Relaxed structures from a DFT study of the aqueous cleavage of the Si-O bond of Si(CH2Cl)(OH)2-OSiH3 (a cluster model of a low-k film or a silane's monolayer) by water (helped by H3PO4); 3 further explicit waters

They can include metastable forms and fragments. Learned potentials proposed many of the starting structures.

The reactants' complex (1 C, 1 Cl, 18 H, 11 O, 1 P and 2 Si atoms, singlet), relaxed in B3LYP-D4 in a continuum of water:
34
pbc="F F F"
O -2.034 0.324 -1.022
Si -1.647 -0.578 0.285
O -0.321 -1.505 0.017
C -3.033 -1.743 0.742
Cl -2.665 -2.626 2.294
O -1.41 0.486 1.484
Si -0.967 1.054 2.957
O -1.427 -0.469 -3.469
O 2.818 -0.031 1.555
P 2.466 0.657 0.201
O 1.53 1.858 0.512
O 3.811 1.361 -0.257
O 1.918 -0.29 -0.82
O 1.001 0.745 -3.171
O -0.172 2.423 -1.289
O 1.385 -2.078 2.146
H -1.871 -0.042 -1.942
H 0.486 -1.078 -0.379
H -3.976 -1.203 0.903
H -3.197 -2.51 -0.028
H 0.237 0.344 3.445
H -0.685 2.503 2.841
H -2.081 0.845 3.914
H -1.328 -1.427 -3.572
H -0.506 -0.107 -3.481
H 0.666 -2.023 1.476
H 0.828 2.103 -0.218
H 4.541 0.753 -0.47
H 1.685 0.87 -3.846
H 1.444 0.32 -2.398
H 0.254 2.045 -2.091
H -0.936 1.821 -1.142
H 2.24 -0.841 1.819
H 0.945 -1.957 3.002

The products' complex (1 C, 1 Cl, 18 H, 11 O, 1 P and 2 Si atoms, singlet), relaxed in B3LYP-D4 in a continuum of water:
34
pbc="F F F"
O 1.326 1.669 1.403
Si 0.269 1.89 0.19
O -1.292 1.7 0.659
C 0.397 3.638 -0.455
Cl 2.024 3.996 -1.185
O 1.96 -0.857 2.049
Si 3.281 -1.563 1.326
O -0.919 0.81 -3.22
O -0.382 -3.975 0.048
P -0.598 -2.414 0.135
O -0.397 -1.987 1.552
O -2.017 -2.152 -0.432
O 0.48 -1.809 -0.833
O 0.624 0.8 -1.007
O -1.754 0.085 2.692
O -2.689 0.139 -1.175
H 1.584 0.751 1.68
H -1.496 1.131 1.462
H 0.24 4.371 0.348
H -0.351 3.824 -1.24
H 3.533 -0.961 -0.006
H 3.058 -3.021 1.177
H 4.448 -1.306 2.201
H -1.053 1.64 -3.707
H -0.674 0.154 -3.892
H -0.544 -4.383 -0.822
H 1.075 -1.297 1.911
H -2.283 -1.176 -0.744
H 0.556 -0.801 -0.852
H 0.119 0.871 -1.86
H -2.694 -0.13 2.793
H -1.336 -0.731 2.325
H -2.193 0.336 -2.002
H -2.3 0.76 -0.515

An intermediate (1 C, 1 Cl, 18 H, 11 O, 1 P and 2 Si atoms, singlet), relaxed in B3LYP-D4 in a continuum of water:
34
pbc="F F F"
O -1.268 0.96 -1.159
Si -1.38 -0.544 -0.383
O -0.126 -1.471 0.334
C -3.088 -1.374 -0.478
Cl -4.458 -0.488 0.334
O -1.559 0.269 1.175
Si -1.933 -0.285 2.675
O -0.864 -1.331 -1.936
O 3.137 -0.704 -0.715
P 2.866 0.137 0.485
O 1.913 -0.531 1.531
O 4.179 0.484 1.301
O 2.291 1.54 0.121
O 1.45 -0.735 -2.694
O 0.985 1.781 -2.469
O 0.25 2.35 1.369
H 1.057 -0.917 1.111
H 0.239 -2.155 -0.248
H -3.404 -1.495 -1.521
H -3.059 -2.373 -0.021
H -2.436 -1.68 2.64
H -0.721 -0.247 3.536
H -2.959 0.589 3.294
H -1.423 -1.102 -2.694
H 1.332 0.282 -2.758
H 0.424 2.513 2.309
H 1.574 1.922 -1.703
H 4.765 -0.273 1.479
H 0.491 -1.058 -2.37
H 2.098 -0.835 -1.919
H 0.113 1.577 -2.044
H -1.546 1.699 -0.599
H 1.475 1.878 0.674
H -0.415 1.616 1.342

An intermediate (1 C, 1 Cl, 18 H, 11 O, 1 P and 2 Si atoms, singlet), relaxed in B3LYP-D4 in a continuum of water:
34
pbc="F F F"
O -0.508 1.425 -0.296
Si 1.127 1.648 -0.715
O 2.204 1.233 0.517
C 1.186 3.561 -0.488
Cl 0.746 4.103 1.207
O 1.089 -0.264 -1.051
Si 1.206 -1.044 -2.545
O -1.727 -2.608 -0.064
O -0.898 0.091 2.047
P 0.196 -1.051 2.268
O -0.273 -1.93 3.375
O 1.538 -0.307 2.691
O 0.455 -1.722 0.916
O 1.583 1.668 -2.321
O -2.412 -0.403 -1.167
O -2.643 -3.037 2.321
H -0.993 2.248 -0.125
H 2.578 1.997 0.983
H 0.483 4.08 -1.155
H 2.19 3.966 -0.676
H 0.172 -0.549 -3.474
H 0.948 -2.466 -2.221
H 2.563 -0.899 -3.105
H -2.235 -2.769 0.808
H -0.793 -2.336 0.269
H -0.798 0.592 1.196
H 0.855 -0.862 -0.244
H 1.898 0.244 1.945
H -2.079 -1.752 -0.518
H 1.71 2.529 -2.745
H -1.71 0.246 -0.924
H -2.398 -0.452 -2.136
H -3.396 -2.496 2.609
H -1.865 -2.684 2.818
